Relaxed structures from a DFT study of CH3C(C)N adsorbed on Al-terminated Al3Ta(110)

They can include metastable forms and reference structures, such as a clean host or a free molecule. Learned potentials proposed many of the starting structures, and made any amorphous part.

A slab (Al66C3H3NTa18), relaxed in rev-vdW-DF2 with the first 48 atoms held:
91
Lattice="10.8783 0 0 -2.7196 12.8247 0 0 0 25" pbc="T T F"
Al 1.36 2.138 6
Al 4.079 2.138 6
Al 6.799 2.138 6
Al 9.518 2.138 6
Al -1.36 6.412 6
Al 1.36 6.412 6
Al 4.079 6.412 6
Al 6.799 6.412 6
Al -1.36 10.687 6
Al 1.36 10.687 6
Al 4.079 10.687 6
Al 6.799 10.687 6
Al 0 0 7.36
Ta 2.72 0 7.36
Al 5.439 0 7.36
Ta 8.159 0 7.36
Ta 0 4.275 7.36
Al 2.72 4.275 7.36
Ta 5.439 4.275 7.36
Al 8.159 4.275 7.36
Al 0 8.55 7.36
Ta 2.72 8.55 7.36
Al 5.439 8.55 7.36
Ta 8.159 8.55 7.36
Al 1.36 2.138 8.72
Al 4.079 2.138 8.72
Al 6.799 2.138 8.72
Al 9.518 2.138 8.72
Al -1.36 6.412 8.72
Al 1.36 6.412 8.72
Al 4.079 6.412 8.72
Al 6.799 6.412 8.72
Al -1.36 10.687 8.72
Al 1.36 10.687 8.72
Al 4.079 10.687 8.72
Al 6.799 10.687 8.72
Ta 0 0 10.079
Al 2.72 0 10.079
Ta 5.439 0 10.079
Al 8.159 0 10.079
Al 0 4.275 10.079
Ta 2.72 4.275 10.079
Al 5.439 4.275 10.079
Ta 8.159 4.275 10.079
Ta 0 8.55 10.079
Al 2.72 8.55 10.079
Ta 5.439 8.55 10.079
Al 8.159 8.55 10.079
Al 1.361 2.137 11.414
Al 4.079 2.138 11.414
Al 6.797 2.137 11.415
Al 9.519 2.136 11.414
Al 1.355 6.407 11.414
Al 4.083 6.406 11.413
Al 6.804 6.415 11.428
Al 9.513 6.416 11.429
Al -1.367 10.68 11.445
Al 1.356 10.695 11.406
Al 4.083 10.695 11.408
Al 6.806 10.679 11.444
Ta 8.163 0 12.794
Ta -0.004 4.268 12.795
Ta 5.442 4.275 12.789
Ta 8.158 8.546 12.801
Ta 2.719 8.556 12.761
Ta -0.004 12.821 12.789
Al 0.029 8.556 12.948
Al 5.409 8.557 12.946
Al 5.439 0.002 13.003
Al 2.72 4.275 13.007
Al 8.158 4.284 12.974
Al 8.159 12.816 12.969
Al 4.08 2.136 14.048
Al 1.388 10.677 14.046
Al 4.049 10.677 14.048
Al 1.359 2.137 14.056
Al 6.801 2.135 14.058
Al 9.516 2.136 14.065
Al -1.246 6.395 14.094
Al 1.391 6.43 14.056
Al 4.049 6.431 14.056
Al 6.685 6.396 14.093
Al -1.266 10.728 14.148
Al 6.706 10.725 14.144
N 8.159 7.326 14.873
C 8.159 9.642 14.912
C 8.166 8.474 15.658
C 8.187 8.341 17.146
H 7.296 7.792 17.494
H 9.065 7.754 17.466
H 8.215 9.327 17.626

A slab (Al66C3H3NTa18), relaxed in rev-vdW-DF2 with the first 48 atoms held:
91
Lattice="10.8783 0 0 -2.7196 12.8247 0 0 0 25" pbc="T T F"
Al 1.36 2.138 6
Al 4.079 2.138 6
Al 6.799 2.138 6
Al 9.518 2.138 6
Al -1.36 6.412 6
Al 1.36 6.412 6
Al 4.079 6.412 6
Al 6.799 6.412 6
Al -1.36 10.687 6
Al 1.36 10.687 6
Al 4.079 10.687 6
Al 6.799 10.687 6
Al 0 0 7.36
Ta 2.72 0 7.36
Al 5.439 0 7.36
Ta 8.159 0 7.36
Ta 0 4.275 7.36
Al 2.72 4.275 7.36
Ta 5.439 4.275 7.36
Al 8.159 4.275 7.36
Al 0 8.55 7.36
Ta 2.72 8.55 7.36
Al 5.439 8.55 7.36
Ta 8.159 8.55 7.36
Al 1.36 2.138 8.72
Al 4.079 2.138 8.72
Al 6.799 2.138 8.72
Al 9.518 2.138 8.72
Al -1.36 6.412 8.72
Al 1.36 6.412 8.72
Al 4.079 6.412 8.72
Al 6.799 6.412 8.72
Al -1.36 10.687 8.72
Al 1.36 10.687 8.72
Al 4.079 10.687 8.72
Al 6.799 10.687 8.72
Ta 0 0 10.079
Al 2.72 0 10.079
Ta 5.439 0 10.079
Al 8.159 0 10.079
Al 0 4.275 10.079
Ta 2.72 4.275 10.079
Al 5.439 4.275 10.079
Ta 8.159 4.275 10.079
Ta 0 8.55 10.079
Al 2.72 8.55 10.079
Ta 5.439 8.55 10.079
Al 8.159 8.55 10.079
Al 1.371 2.136 11.395
Al 9.532 2.127 11.409
Al 6.804 2.15 11.408
Al 1.357 6.416 11.412
Al 4.074 6.399 11.43
Al 6.786 6.416 11.433
Al 9.507 6.409 11.421
Al -1.367 10.682 11.406
Al 1.351 10.69 11.4
Al 4.079 10.688 11.399
Al 6.801 10.69 11.403
Al 4.085 2.146 11.477
Ta 2.697 0.003 12.783
Ta 0.011 4.245 12.779
Ta 5.47 4.336 12.839
Ta 2.708 8.584 12.759
Ta 8.156 8.555 12.78
Ta 5.449 12.799 12.77
Al 5.441 8.594 12.922
Al 8.185 4.264 13.016
Al -0.01 8.556 12.991
Al 2.732 12.795 12.957
Al 8.141 12.794 12.975
Al 2.692 4.295 13.13
Al 1.285 2.076 14.015
Al 6.817 2.06 14.026
Al 9.498 2.106 14.046
Al -1.368 10.688 14.045
Al 1.351 10.699 14.042
Al 4.069 10.7 14.05
Al -1.325 6.399 14.07
Al 1.291 6.424 14.057
Al 6.954 6.488 14.112
Al 3.89 6.617 14.083
Al 6.807 10.681 14.058
Al 4.041 1.803 14.31
C 4.031 3.732 14.59
N 5.37 5.713 14.769
C 5.057 4.434 15.245
H 6.858 4.282 16.443
C 5.8 3.976 16.472
H 5.732 2.89 16.626
H 5.338 4.469 17.346
